Relaxed structures from a DFT study of these cases:
- butanethiol adsorbed on chlorinated monoclinic HfO2(-111), with 2.3 terminal Cl and 6.9 bridging Cl per nm²
- the reaction Cl* + BuSH → SBu* + HCl (BuSH = butanethiol) on chlorinated monoclinic HfO2(-111), with 2.3 terminal Cl and 6.9 bridging Cl per nm²

They can include metastable forms and reference structures, such as a clean host or a free molecule. Learned potentials proposed many of the starting structures, and made any amorphous part.

A slab (C4Cl24H10Hf36O60S), relaxed in r2SCAN+rVV10 with the first 42 atoms held:
135
Lattice="11.8704 0 0 -4.9449 11.0328 0 0 0 32.5" pbc="T T F"
Cl 4.512 2.11 6
Cl -1.092 5.788 6.001
Cl 5.172 9.465 6
Cl -0.351 2.509 6.469
Cl 5.913 6.187 6.468
Cl 0.31 9.863 6.469
Cl 7.944 3.608 6.684
Cl 2.34 7.286 6.684
Cl -3.265 10.963 6.684
Cl 7.888 0.628 6.99
Cl 2.283 4.305 6.99
Cl -3.322 7.982 6.99
O 10.39 0.469 8.192
Hf 9.594 2.335 8.177
O 4.785 4.146 8.191
Hf 3.989 6.012 8.177
O -0.821 7.824 8.192
Hf -1.616 9.69 8.177
Hf 3.752 2.41 8.281
Hf -1.853 6.087 8.281
Hf 4.412 9.765 8.281
O 4.139 0.48 8.472
O -1.466 4.158 8.473
O 4.799 7.835 8.473
Hf 6.124 0.074 8.667
Hf 0.519 3.752 8.666
Hf 6.784 7.429 8.666
O 1.78 2.051 8.759
O 8.045 5.728 8.76
O 2.44 9.406 8.759
Hf 0.452 0.42 8.874
Hf 6.717 4.098 8.874
Hf 1.112 7.775 8.874
O 5.896 2.092 9.122
O 0.29 5.77 9.122
O 6.556 9.447 9.122
O -0.585 2.196 9.509
O 5.68 5.873 9.509
O 0.076 9.551 9.509
O 8.383 2.891 9.671
O 2.778 6.569 9.671
O -2.828 10.246 9.671
O 3.76 2.921 10.389
O -1.846 6.599 10.388
O 4.42 10.277 10.386
O 6.623 0.191 10.747
O 1.02 3.867 10.747
O 7.283 7.544 10.747
O 0.229 0.29 10.985
O 6.494 3.967 10.985
O 0.889 7.644 10.986
Hf 5.439 2.031 11.281
Hf -0.167 5.711 11.284
Hf 6.1 9.386 11.282
O 4.192 0.409 11.449
O -1.412 4.086 11.449
O 4.851 7.764 11.45
Hf -0.272 2.314 11.623
Hf 5.991 5.993 11.622
Hf 0.385 9.673 11.628
Hf 8.529 3.48 11.664
Hf 2.921 7.155 11.667
Hf -2.683 10.833 11.669
O 9.672 1.692 11.83
O 4.066 5.367 11.829
O -1.538 9.046 11.831
Hf 8.429 0.061 11.977
Hf 2.822 3.738 11.98
Hf -2.78 7.417 11.981
O 1.755 1.819 12.298
O 8.02 5.499 12.294
O 2.411 9.177 12.293
O 7.239 1.911 12.51
O 1.633 5.584 12.518
O -3.971 9.265 12.512
O 4.495 2.837 12.885
O -1.109 6.52 12.884
O 5.154 10.194 12.88
O -0.12 2.906 13.643
O 6.143 6.585 13.642
O 8.85 3.59 13.746
O 0.527 10.262 13.654
O 3.238 7.262 13.75
O -2.359 10.943 13.754
O 7.978 0.004 14.139
O 2.374 3.674 14.146
O -3.232 7.358 14.145
Hf 1.549 1.672 14.416
Hf 7.814 5.358 14.41
Hf 2.203 9.035 14.411
O 0.201 0.06 14.493
O 6.474 3.742 14.494
O 0.868 7.411 14.509
Hf 7.735 2.026 14.557
Hf 2.127 5.699 14.57
Hf -3.479 9.38 14.569
O 9.717 1.624 14.812
O 4.112 5.298 14.807
O -1.493 8.978 14.821
Hf 4.502 3.366 14.978
Hf -1.106 7.048 14.996
Hf 5.157 10.724 14.983
O 3.462 1.627 15.14
Hf -1.351 3.445 15.134
O -2.142 5.307 15.118
Hf 4.908 7.122 15.134
O 4.117 8.986 15.115
Hf -0.694 10.794 15.172
Cl 5.996 1.479 16.246
Cl 0.383 5.142 16.266
Cl 6.635 8.815 16.254
Cl 0.308 2.167 16.608
Cl 6.578 5.841 16.607
Cl 1.007 9.526 16.602
Cl 8.586 3.263 16.804
Cl 2.99 6.932 16.814
Cl -2.678 10.602 16.784
Cl 3.786 3.689 17.286
Cl -1.809 7.341 17.295
Cl 4.455 11.019 17.291
H 6.902 0.496 18.778
H 4.216 1.635 18.755
H 6.291 2.899 19.02
S 4.543 0.453 19.311
H 8.667 2.142 19.482
H 8.1 4.6 19.497
C 6.301 0.838 19.624
C 6.564 2.308 19.904
C 8.025 2.57 20.259
C 8.322 4.055 20.418
H 6.577 0.224 20.484
H 5.913 2.652 20.714
H 9.371 4.229 20.662
H 8.272 2.04 21.185
H 7.715 4.494 21.214

A slab (C4Cl24H10Hf36O60S), relaxed in r2SCAN+rVV10 with the first 42 atoms held:
135
Lattice="11.8704 0 0 -4.9449 11.0328 0 0 0 32.5" pbc="T T F"
Cl 4.512 2.11 6
Cl -1.092 5.788 6.001
Cl 5.172 9.465 6
Cl -0.351 2.509 6.469
Cl 5.913 6.187 6.468
Cl 0.31 9.863 6.469
Cl 7.944 3.608 6.684
Cl 2.34 7.286 6.684
Cl -3.265 10.963 6.684
Cl 7.888 0.628 6.99
Cl 2.283 4.305 6.99
Cl -3.322 7.982 6.99
O 10.39 0.469 8.192
Hf 9.594 2.335 8.177
O 4.785 4.146 8.191
Hf 3.989 6.012 8.177
O -0.821 7.824 8.192
Hf -1.616 9.69 8.177
Hf 3.752 2.41 8.281
Hf -1.853 6.087 8.281
Hf 4.412 9.765 8.281
O 4.139 0.48 8.472
O -1.466 4.158 8.473
O 4.799 7.835 8.473
Hf 6.124 0.074 8.667
Hf 0.519 3.752 8.666
Hf 6.784 7.429 8.666
O 1.78 2.051 8.759
O 8.045 5.728 8.76
O 2.44 9.406 8.759
Hf 0.452 0.42 8.874
Hf 6.717 4.098 8.874
Hf 1.112 7.775 8.874
O 5.896 2.092 9.122
O 0.29 5.77 9.122
O 6.556 9.447 9.122
O -0.585 2.196 9.509
O 5.68 5.873 9.509
O 0.076 9.551 9.509
O 8.383 2.891 9.671
O 2.778 6.569 9.671
O -2.828 10.246 9.671
O 3.76 2.921 10.388
O -1.846 6.598 10.389
O 4.42 10.276 10.389
O 6.624 0.19 10.747
O 1.019 3.868 10.747
O 7.284 7.545 10.748
O 0.229 0.288 10.985
O 6.495 3.967 10.985
O 0.89 7.644 10.985
Hf 5.439 2.032 11.283
Hf -0.167 5.71 11.283
Hf 6.099 9.387 11.284
O 4.192 0.409 11.451
O -1.414 4.087 11.45
O 4.852 7.764 11.451
Hf -0.273 2.315 11.622
Hf 5.992 5.993 11.623
Hf 0.388 9.67 11.622
Hf 8.527 3.477 11.666
Hf 2.923 7.155 11.667
Hf -2.682 10.831 11.666
O 9.672 1.691 11.828
O 4.067 5.369 11.83
O -1.538 9.046 11.827
Hf 8.43 0.061 11.981
Hf 2.824 3.739 11.98
Hf -2.781 7.417 11.982
O 1.755 1.82 12.294
O 8.019 5.497 12.296
O 2.415 9.174 12.296
O 7.239 1.908 12.516
O 1.633 5.587 12.516
O -3.972 9.263 12.517
O 4.497 2.842 12.883
O -1.109 6.52 12.884
O 5.157 10.197 12.884
O -0.123 2.907 13.641
O 6.141 6.582 13.645
O 0.538 10.261 13.642
O 8.845 3.586 13.75
O 3.24 7.263 13.752
O -2.366 10.941 13.75
O 7.976 0 14.146
O 2.371 3.678 14.145
O -3.236 7.355 14.145
Hf 1.548 1.677 14.409
Hf 7.812 5.355 14.413
Hf 2.207 9.033 14.413
O 0.208 0.057 14.506
O 6.472 3.736 14.505
O 0.868 7.414 14.507
Hf 7.732 2.022 14.571
Hf 2.126 5.7 14.57
Hf -3.479 9.377 14.572
O 9.717 1.623 14.805
O 4.11 5.299 14.814
O -1.493 8.978 14.804
Hf 4.501 3.368 14.987
Hf -1.105 7.047 14.99
Hf 5.16 10.724 14.992
O 3.463 1.629 15.114
Hf -1.354 3.443 15.136
O -2.142 5.306 15.116
Hf 4.911 7.121 15.14
O 4.123 8.984 15.118
Hf -0.694 10.798 15.137
Cl 5.984 1.466 16.264
Cl 0.381 5.144 16.264
Cl 6.645 8.823 16.267
Cl 0.314 2.165 16.601
Cl 6.579 5.845 16.608
Cl 0.971 9.521 16.606
Cl 8.581 3.258 16.803
Cl 2.983 6.935 16.813
Cl -2.619 10.615 16.81
Cl 3.791 3.662 17.289
Cl -1.836 7.351 17.28
Cl 4.443 11.026 17.286
H -1.18 3.5 18.944
H -0.867 5.232 18.946
H 1.32 3.126 19.206
H 1.606 4.871 19.288
H 8.634 4.809 19.528
C -1.108 4.382 19.592
C 1.362 3.984 19.878
H 3.686 3.574 20.231
C 9.42 4.632 20.265
C 0.029 4.171 20.586
H 9.121 3.781 20.88
H -2.401 5.51 20.912
S 2.678 3.706 21.108
H -0.182 3.298 21.211
H 0.091 5.032 21.26

A slab (C4Cl24H10Hf36O60S), relaxed in r2SCAN+rVV10 with the first 42 atoms held:
135
Lattice="11.8704 0 0 -4.9449 11.0328 0 0 0 32.5" pbc="T T F"
Cl 4.512 2.11 6
Cl -1.092 5.788 6.001
Cl 5.172 9.465 6
Cl -0.351 2.509 6.469
Cl 5.913 6.187 6.468
Cl 0.31 9.863 6.469
Cl 7.944 3.608 6.684
Cl 2.34 7.286 6.684
Cl -3.265 10.963 6.684
Cl 7.888 0.628 6.99
Cl 2.283 4.305 6.99
Cl -3.322 7.982 6.99
O 10.39 0.469 8.192
Hf 9.594 2.335 8.177
O 4.785 4.146 8.191
Hf 3.989 6.012 8.177
O -0.821 7.824 8.192
Hf -1.616 9.69 8.177
Hf 3.752 2.41 8.281
Hf -1.853 6.087 8.281
Hf 4.412 9.765 8.281
O 4.139 0.48 8.472
O -1.466 4.158 8.473
O 4.799 7.835 8.473
Hf 6.124 0.074 8.667
Hf 0.519 3.752 8.666
Hf 6.784 7.429 8.666
O 1.78 2.051 8.759
O 8.045 5.728 8.76
O 2.44 9.406 8.759
Hf 0.452 0.42 8.874
Hf 6.717 4.098 8.874
Hf 1.112 7.775 8.874
O 5.896 2.092 9.122
O 0.29 5.77 9.122
O 6.556 9.447 9.122
O -0.585 2.196 9.509
O 5.68 5.873 9.509
O 0.076 9.551 9.509
O 8.383 2.891 9.671
O 2.778 6.569 9.671
O -2.828 10.246 9.671
O 3.76 2.921 10.389
O -1.845 6.599 10.388
O 4.421 10.276 10.385
O 6.623 0.191 10.748
O 1.021 3.867 10.747
O 7.283 7.545 10.746
O 0.23 0.29 10.985
O 6.494 3.967 10.984
O 0.889 7.643 10.986
Hf 5.439 2.032 11.282
Hf -0.166 5.711 11.285
Hf 6.101 9.386 11.28
O 4.192 0.409 11.448
O -1.411 4.086 11.448
O 4.85 7.764 11.449
Hf -0.272 2.315 11.624
Hf 5.991 5.992 11.622
Hf 0.384 9.673 11.629
Hf 8.53 3.481 11.664
Hf 2.922 7.154 11.667
Hf -2.682 10.834 11.669
O 9.673 1.692 11.83
O 4.066 5.367 11.829
O -1.538 9.047 11.832
Hf 8.429 0.061 11.975
Hf 2.822 3.737 11.981
Hf -2.78 7.417 11.98
O 1.755 1.819 12.298
O 8.021 5.499 12.292
O 2.41 9.177 12.293
O 7.24 1.913 12.509
O 1.633 5.582 12.518
O -3.97 9.266 12.509
O 4.494 2.834 12.887
O -1.109 6.519 12.884
O 5.155 10.193 12.878
O -0.12 2.908 13.644
O 6.143 6.586 13.639
O 8.852 3.592 13.747
O 3.238 7.262 13.749
O 0.525 10.262 13.656
O -2.358 10.945 13.755
O 7.979 0.004 14.134
O 2.375 3.672 14.149
O -3.232 7.358 14.144
Hf 1.551 1.672 14.416
Hf 7.815 5.36 14.409
Hf 2.202 9.035 14.409
O 0.201 0.062 14.49
O 6.476 3.743 14.496
O 0.868 7.408 14.507
Hf 7.736 2.026 14.556
Hf 2.128 5.697 14.57
Hf -3.48 9.381 14.566
O 9.718 1.625 14.812
O 4.113 5.296 14.804
O -1.494 8.979 14.822
Hf 4.504 3.364 14.982
Hf -1.104 7.049 14.996
Hf 5.156 10.724 14.977
Hf -1.352 3.446 15.136
O -2.142 5.309 15.122
Hf 4.908 7.122 15.131
O 4.116 8.985 15.111
O 3.459 1.627 15.152
Hf -0.693 10.795 15.179
Cl 6.005 1.468 16.238
Cl 6.63 8.816 16.248
Cl 0.385 5.14 16.267
Cl 0.31 2.165 16.61
Cl 6.583 5.846 16.602
Cl 1.007 9.519 16.602
Cl 8.591 3.261 16.814
Cl 2.993 6.93 16.814
Cl -2.694 10.591 16.78
Cl 3.816 3.697 17.295
Cl -1.797 7.345 17.298
Cl 4.444 11.02 17.282
H 3.574 1.529 18.908
H 6.126 2.181 18.927
S 4.403 0.511 19.193
H 2.245 10.942 19.302
H 8.574 1.919 19.627
C 5.824 1.515 19.739
C 6.965 0.59 20.131
H 4.641 10.725 20.246
C 8.227 1.36 20.503
H 5.516 2.131 20.586
C 9.336 0.443 20.999
H 1.705 10.996 20.973
H 10.245 1.002 21.226
H 7.987 2.103 21.272
H 4.086 10.95 21.907

A slab (C4Cl24H10Hf36O60S), relaxed in r2SCAN+rVV10 with the first 42 atoms held:
135
Lattice="11.8704 0 0 -4.9449 11.0328 0 0 0 32.5" pbc="T T F"
Cl 4.512 2.11 6
Cl -1.092 5.788 6.001
Cl 5.172 9.465 6
Cl -0.351 2.509 6.469
Cl 5.913 6.187 6.468
Cl 0.31 9.863 6.469
Cl 7.944 3.608 6.684
Cl 2.34 7.286 6.684
Cl -3.265 10.963 6.684
Cl 7.888 0.628 6.99
Cl 2.283 4.305 6.99
Cl -3.322 7.982 6.99
O 10.39 0.469 8.192
Hf 9.594 2.335 8.177
O 4.785 4.146 8.191
Hf 3.989 6.012 8.177
O -0.821 7.824 8.192
Hf -1.616 9.69 8.177
Hf 3.752 2.41 8.281
Hf -1.853 6.087 8.281
Hf 4.412 9.765 8.281
O 4.139 0.48 8.472
O -1.466 4.158 8.473
O 4.799 7.835 8.473
Hf 6.124 0.074 8.667
Hf 0.519 3.752 8.666
Hf 6.784 7.429 8.666
O 1.78 2.051 8.759
O 8.045 5.728 8.76
O 2.44 9.406 8.759
Hf 0.452 0.42 8.874
Hf 6.717 4.098 8.874
Hf 1.112 7.775 8.874
O 5.896 2.092 9.122
O 0.29 5.77 9.122
O 6.556 9.447 9.122
O -0.585 2.196 9.509
O 5.68 5.873 9.509
O 0.076 9.551 9.509
O 8.383 2.891 9.671
O 2.778 6.569 9.671
O -2.828 10.246 9.671
O 3.76 2.921 10.389
O -1.846 6.599 10.389
O 4.421 10.277 10.386
O 6.623 0.192 10.748
O 1.02 3.867 10.747
O 7.284 7.544 10.747
O 0.229 0.29 10.985
O 6.495 3.968 10.985
O 0.889 7.643 10.986
Hf 5.439 2.032 11.283
Hf -0.166 5.711 11.284
Hf 6.1 9.386 11.282
O 4.192 0.41 11.449
O -1.412 4.087 11.45
O 4.851 7.764 11.449
Hf -0.271 2.315 11.624
Hf 5.992 5.992 11.622
Hf 0.385 9.672 11.626
Hf 8.529 3.48 11.665
Hf 2.923 7.153 11.665
Hf -2.683 10.833 11.669
O 9.673 1.692 11.831
O 4.067 5.367 11.828
O -1.538 9.046 11.83
Hf 8.43 0.063 11.976
Hf 2.823 3.737 11.982
Hf -2.781 7.417 11.981
O 1.755 1.819 12.298
O 8.021 5.498 12.295
O 2.412 9.176 12.291
O 7.24 1.913 12.512
O 1.634 5.583 12.517
O -3.971 9.264 12.511
O 4.497 2.839 12.886
O -1.108 6.519 12.885
O 5.154 10.194 12.881
O -0.122 2.905 13.645
O 6.144 6.586 13.64
O 0.528 10.261 13.649
O 3.239 7.262 13.748
O 8.851 3.591 13.75
O -2.361 10.942 13.752
O 7.977 0.003 14.137
O 2.373 3.674 14.148
O -3.233 7.357 14.147
Hf 1.549 1.673 14.417
Hf 7.816 5.358 14.412
Hf 2.205 9.034 14.403
O 0.201 0.059 14.493
O 6.476 3.741 14.501
O 0.869 7.409 14.508
Hf 7.734 2.026 14.562
Hf 2.129 5.696 14.57
Hf -3.479 9.38 14.57
O 9.715 1.624 14.816
O 4.114 5.297 14.803
O -1.493 8.977 14.817
Hf 4.504 3.366 14.988
Hf -1.102 7.048 14.994
Hf 5.156 10.724 14.983
O 3.463 1.627 15.132
Hf -1.353 3.445 15.138
O -2.142 5.31 15.127
Hf 4.91 7.122 15.131
O 4.117 8.984 15.112
Hf -0.695 10.797 15.163
Cl 5.998 1.472 16.251
Cl 0.387 5.138 16.266
Cl 6.634 8.818 16.256
Cl 0.307 2.163 16.609
Cl 6.579 5.846 16.605
Cl 1.001 9.523 16.593
Cl 8.591 3.26 16.815
Cl 2.991 6.928 16.81
Cl -2.673 10.6 16.779
Cl 3.79 3.68 17.29
Cl -1.775 7.351 17.306
Cl 4.437 11.01 17.29
H 1.895 10.989 18.921
H 2.849 8.768 19.149
H 4.975 1.868 19.281
H 0.356 8.944 19.26
S 4.555 0.595 19.365
H 1.456 6.692 19.532
C 1.214 10.856 19.765
C 0.994 9.375 20.04
C 2.309 8.604 20.088
H 3.039 6.567 20.301
C 2.095 7.114 20.312
H 6.589 0.319 20.636
H 2.946 9.015 20.879
H 0.447 9.253 20.98
H 1.609 6.926 21.272

A slab (C4Cl24H10Hf36O60S), relaxed in r2SCAN+rVV10 with the first 42 atoms held:
135
Lattice="11.8704 0 0 -4.9449 11.0328 0 0 0 32.5" pbc="T T F"
Cl 4.512 2.11 6
Cl -1.092 5.788 6.001
Cl 5.172 9.465 6
Cl -0.351 2.509 6.469
Cl 5.913 6.187 6.468
Cl 0.31 9.863 6.469
Cl 7.944 3.608 6.684
Cl 2.34 7.286 6.684
Cl -3.265 10.963 6.684
Cl 7.888 0.628 6.99
Cl 2.283 4.305 6.99
Cl -3.322 7.982 6.99
O 10.39 0.469 8.192
Hf 9.594 2.335 8.177
O 4.785 4.146 8.191
Hf 3.989 6.012 8.177
O -0.821 7.824 8.192
Hf -1.616 9.69 8.177
Hf 3.752 2.41 8.281
Hf -1.853 6.087 8.281
Hf 4.412 9.765 8.281
O 4.139 0.48 8.472
O -1.466 4.158 8.473
O 4.799 7.835 8.473
Hf 6.124 0.074 8.667
Hf 0.519 3.752 8.666
Hf 6.784 7.429 8.666
O 1.78 2.051 8.759
O 8.045 5.728 8.76
O 2.44 9.406 8.759
Hf 0.452 0.42 8.874
Hf 6.717 4.098 8.874
Hf 1.112 7.775 8.874
O 5.896 2.092 9.122
O 0.29 5.77 9.122
O 6.556 9.447 9.122
O -0.585 2.196 9.509
O 5.68 5.873 9.509
O 0.076 9.551 9.509
O 8.383 2.891 9.671
O 2.778 6.569 9.671
O -2.828 10.246 9.671
O 3.76 2.921 10.388
O -1.845 6.599 10.388
O 4.421 10.276 10.386
O 6.624 0.191 10.747
O 1.021 3.867 10.747
O 7.283 7.545 10.747
O 0.23 0.289 10.985
O 6.495 3.968 10.984
O 0.89 7.644 10.986
Hf 5.44 2.031 11.28
Hf -0.167 5.712 11.285
Hf 6.101 9.386 11.281
O 4.193 0.41 11.449
O -1.411 4.087 11.448
O 4.85 7.764 11.45
Hf -0.272 2.314 11.623
Hf 5.992 5.993 11.622
Hf 0.385 9.673 11.629
Hf 8.53 3.481 11.663
Hf 2.922 7.155 11.667
Hf -2.682 10.833 11.67
O 9.673 1.692 11.83
O 4.066 5.367 11.829
O -1.537 9.047 11.832
Hf 8.43 0.061 11.976
Hf 2.821 3.738 11.98
Hf -2.78 7.418 11.981
O 1.756 1.818 12.297
O 8.021 5.499 12.293
O 2.411 9.177 12.293
O 7.24 1.912 12.509
O 1.633 5.584 12.518
O -3.971 9.265 12.512
O 4.495 2.837 12.884
O -1.107 6.521 12.884
O 5.155 10.195 12.88
O -0.119 2.906 13.642
O 6.144 6.586 13.641
O 8.852 3.591 13.745
O 3.239 7.263 13.75
O 0.527 10.261 13.655
O -2.359 10.942 13.755
O 7.978 0.005 14.138
O 2.374 3.674 14.145
O -3.232 7.358 14.145
Hf 1.551 1.672 14.416
Hf 7.815 5.359 14.41
Hf 2.203 9.036 14.41
O 0.202 0.06 14.494
O 6.475 3.743 14.492
O 0.869 7.41 14.51
Hf 7.736 2.027 14.556
Hf 2.128 5.698 14.571
Hf -3.478 9.38 14.57
O 9.718 1.624 14.81
O 4.113 5.298 14.804
O -1.493 8.978 14.823
Hf 4.503 3.366 14.974
Hf -1.104 7.047 14.997
Hf 5.158 10.725 14.982
O 3.463 1.626 15.139
Hf -1.35 3.445 15.133
O -2.14 5.308 15.118
Hf 4.909 7.123 15.133
O 4.118 8.987 15.114
Hf -0.693 10.794 15.174
Cl 5.997 1.482 16.243
Cl 0.384 5.141 16.267
Cl 6.635 8.814 16.254
Cl 0.309 2.166 16.608
Cl 6.577 5.84 16.606
Cl 1.008 9.529 16.603
Cl 8.587 3.263 16.801
Cl 2.992 6.932 16.813
Cl -2.676 10.601 16.787
Cl 3.778 3.693 17.281
Cl -1.808 7.335 17.297
Cl 4.455 11.021 17.29
H 4.222 1.66 18.745
H 6.929 0.548 18.785
H 6.298 2.945 18.974
S 4.566 0.485 19.304
H 8.099 4.673 19.438
H 8.675 2.221 19.503
C 6.318 0.898 19.621
C 6.561 2.376 19.875
C 8.011 2.663 20.253
C 8.291 4.154 20.381
H 6.597 0.304 20.495
H 5.891 2.729 20.665
H 9.329 4.346 20.658
H 7.653 4.61 21.142
H 8.242 2.159 21.198

A slab (C4Cl24H10Hf36O60S), relaxed in r2SCAN+rVV10 with the first 42 atoms held:
135
Lattice="11.8704 0 0 -4.9449 11.0328 0 0 0 32.5" pbc="T T F"
Cl 4.512 2.11 6
Cl -1.092 5.788 6.001
Cl 5.172 9.465 6
Cl -0.351 2.509 6.469
Cl 5.913 6.187 6.468
Cl 0.31 9.863 6.469
Cl 7.944 3.608 6.684
Cl 2.34 7.286 6.684
Cl -3.265 10.963 6.684
Cl 7.888 0.628 6.99
Cl 2.283 4.305 6.99
Cl -3.322 7.982 6.99
O 10.39 0.469 8.192
Hf 9.594 2.335 8.177
O 4.785 4.146 8.191
Hf 3.989 6.012 8.177
O -0.821 7.824 8.192
Hf -1.616 9.69 8.177
Hf 3.752 2.41 8.281
Hf -1.853 6.087 8.281
Hf 4.412 9.765 8.281
O 4.139 0.48 8.472
O -1.466 4.158 8.473
O 4.799 7.835 8.473
Hf 6.124 0.074 8.667
Hf 0.519 3.752 8.666
Hf 6.784 7.429 8.666
O 1.78 2.051 8.759
O 8.045 5.728 8.76
O 2.44 9.406 8.759
Hf 0.452 0.42 8.874
Hf 6.717 4.098 8.874
Hf 1.112 7.775 8.874
O 5.896 2.092 9.122
O 0.29 5.77 9.122
O 6.556 9.447 9.122
O -0.585 2.196 9.509
O 5.68 5.873 9.509
O 0.076 9.551 9.509
O 8.383 2.891 9.671
O 2.778 6.569 9.671
O -2.828 10.246 9.671
O 3.76 2.922 10.388
O -1.845 6.599 10.387
O 4.42 10.276 10.389
O 6.625 0.19 10.748
O 1.019 3.868 10.747
O 7.283 7.546 10.747
O 0.229 0.29 10.985
O 6.494 3.966 10.986
O 0.89 7.644 10.985
Hf 5.44 2.032 11.284
Hf -0.167 5.709 11.283
Hf 6.098 9.387 11.283
O 4.193 0.409 11.449
O -1.414 4.087 11.45
O 4.851 7.764 11.45
Hf -0.273 2.315 11.622
Hf 5.991 5.994 11.625
Hf 0.387 9.671 11.624
Hf 8.527 3.476 11.666
Hf 2.922 7.155 11.668
Hf -2.682 10.835 11.665
O 9.672 1.69 11.828
O 4.067 5.369 11.831
O -1.538 9.047 11.83
Hf 8.429 0.06 11.983
Hf 2.824 3.739 11.98
Hf -2.781 7.417 11.979
O 1.755 1.821 12.294
O 8.018 5.498 12.293
O 2.414 9.174 12.297
O 7.239 1.906 12.517
O 1.633 5.587 12.514
O -3.971 9.267 12.511
O 4.497 2.842 12.884
O -1.109 6.519 12.882
O 5.155 10.192 12.886
O -0.12 2.91 13.64
O 6.135 6.582 13.647
O 0.536 10.26 13.644
O 8.843 3.584 13.748
O -2.36 10.946 13.748
O 3.242 7.264 13.753
O 2.373 3.681 14.146
O -3.233 7.357 14.139
O 3.031 11.031 14.146
Hf 1.547 1.68 14.411
Hf 7.81 5.355 14.406
Hf 2.205 9.031 14.413
O 0.209 0.067 14.498
O 6.473 3.733 14.507
O 0.864 7.414 14.504
Hf 7.734 2.019 14.571
Hf 2.125 5.702 14.57
Hf -3.478 9.381 14.562
O 9.719 1.62 14.805
O 4.111 5.301 14.821
O -1.495 8.978 14.814
Hf 4.501 3.37 14.989
Hf -1.11 7.047 14.988
Hf 5.162 10.72 14.993
O 3.462 1.632 15.123
Hf -1.355 3.443 15.132
O -2.146 5.305 15.111
O 4.115 8.983 15.132
Hf -0.696 10.8 15.139
Hf 4.911 7.124 15.154
Cl 6.653 8.83 16.24
Cl 5.988 1.463 16.266
Cl 0.372 5.142 16.26
Cl 0.312 2.167 16.606
Cl 6.594 5.849 16.597
Cl 0.969 9.519 16.61
Cl 8.59 3.256 16.809
Cl 2.955 6.918 16.801
Cl -2.621 10.615 16.812
Cl 3.811 3.662 17.303
Cl -1.836 7.33 17.29
Cl 4.442 11.031 17.288
H 5.012 5.751 19.032
H 6.785 4.061 19.169
H 7.502 6.444 19.214
S 5.302 8.121 19.392
H 3.963 8.216 19.392
H 9.232 4.636 19.491
C 5.439 6.356 19.835
C 6.911 6.021 20.034
C 7.156 4.517 20.094
H 8.802 3.106 20.264
C 8.629 4.183 20.283
H 4.872 6.166 20.747
H 6.564 4.08 20.906
H 7.275 6.5 20.949
H 8.998 4.566 21.236

A slab (C4Cl23H9Hf36O60S), relaxed in r2SCAN+rVV10 with the first 42 atoms held:
133
Lattice="11.8704 0 0 -4.9449 11.0328 0 0 0 32.5" pbc="T T F"
Cl 4.511 2.11 6
Cl -1.092 5.788 6.001
Cl 5.171 9.465 6
Cl -0.351 2.509 6.469
Cl 5.913 6.187 6.468
Cl 0.31 9.863 6.469
Cl 7.944 3.608 6.684
Cl 2.34 7.286 6.684
Cl -3.265 10.963 6.684
Cl 7.888 0.628 6.99
Cl 2.283 4.305 6.99
Cl -3.322 7.982 6.99
O 10.39 0.469 8.192
Hf 9.594 2.335 8.177
O 4.785 4.146 8.191
Hf 3.989 6.012 8.177
O -0.821 7.824 8.192
Hf -1.616 9.69 8.177
Hf 3.752 2.41 8.281
Hf -1.853 6.087 8.281
Hf 4.413 9.765 8.281
O 4.139 0.48 8.472
O -1.466 4.158 8.473
O 4.799 7.835 8.473
Hf 6.124 0.074 8.667
Hf 0.519 3.752 8.666
Hf 6.784 7.429 8.666
O 1.78 2.051 8.759
O 8.045 5.729 8.76
O 2.44 9.406 8.759
Hf 0.452 0.42 8.874
Hf 6.717 4.098 8.874
Hf 1.112 7.775 8.874
O 5.896 2.092 9.122
O 0.29 5.77 9.121
O 6.556 9.447 9.121
O -0.585 2.196 9.509
O 5.681 5.873 9.509
O 0.076 9.551 9.509
O 8.383 2.891 9.671
O 2.777 6.569 9.671
O -2.828 10.246 9.671
O 3.758 2.92 10.388
O -1.844 6.599 10.385
O 4.421 10.279 10.388
O 6.623 0.194 10.748
O 7.284 7.546 10.747
O 1.02 3.864 10.75
O 0.23 0.289 10.987
O 6.494 3.968 10.983
O 0.888 7.645 10.986
Hf 5.437 2.034 11.281
Hf -0.169 5.707 11.284
Hf 6.1 9.388 11.285
O -1.414 4.082 11.443
O 4.852 7.766 11.449
O 4.189 0.409 11.453
Hf -0.273 2.314 11.624
Hf 5.991 5.995 11.622
Hf 0.387 9.671 11.621
Hf 8.527 3.48 11.663
Hf 2.922 7.159 11.663
Hf -2.684 10.829 11.673
O 9.672 1.694 11.831
O 4.065 5.371 11.829
O -1.536 9.041 11.841
Hf 8.429 0.064 11.98
Hf 2.823 3.741 11.982
Hf -2.779 7.413 11.979
O 1.755 1.814 12.305
O 8.014 5.498 12.294
O 2.413 9.18 12.291
O 7.241 1.918 12.514
O 1.635 5.592 12.512
O -3.974 9.262 12.522
O 4.503 2.854 12.879
O -1.121 6.487 12.883
O 5.154 10.199 12.883
O -0.123 2.908 13.646
O 6.143 6.591 13.646
O 0.528 10.258 13.642
O 3.243 7.27 13.747
O 8.852 3.606 13.756
O -2.363 10.926 13.756
O 7.969 0.008 14.143
O 2.37 3.684 14.14
O -3.223 7.357 14.134
Hf 1.545 1.673 14.419
Hf 7.811 5.366 14.411
Hf 2.202 9.036 14.41
O 0.206 0.057 14.506
O 6.475 3.748 14.502
O 0.867 7.425 14.513
Hf 7.729 2.028 14.567
Hf 2.125 5.711 14.559
Hf -3.475 9.373 14.584
O 9.714 1.624 14.796
O 4.109 5.309 14.812
O -1.495 8.981 14.883
Hf 4.498 3.379 14.981
Hf -1.119 7.042 15.014
Hf 5.158 10.726 14.988
O 3.473 1.635 15.081
Hf -1.363 3.446 15.133
Hf 4.909 7.128 15.139
O 4.12 8.989 15.114
Hf -0.686 10.806 15.142
O -2.175 5.311 15.209
Cl 0.383 5.137 16.235
Cl 5.969 1.495 16.261
Cl 6.64 8.826 16.269
Cl 0.282 2.173 16.614
Cl 6.578 5.841 16.614
Cl 1.026 9.571 16.602
Cl 8.567 3.194 16.813
Cl 2.983 6.94 16.818
Cl -2.647 10.694 16.8
Cl 3.737 3.657 17.277
Cl 4.456 11.016 17.292
S -1.767 7.545 17.365
H -1.855 5.167 17.786
C -1.81 6.056 18.415
H 0.307 6.176 18.796
H 9.125 6.087 18.977
H -0.482 3.843 19.285
C -0.615 5.987 19.356
C -0.516 4.631 20.047
H -0.687 6.789 20.096
H 1.626 4.669 20.362
H -1.426 4.448 20.63
C 0.711 4.527 20.942
H 0.771 3.551 21.425
H 0.692 5.289 21.724
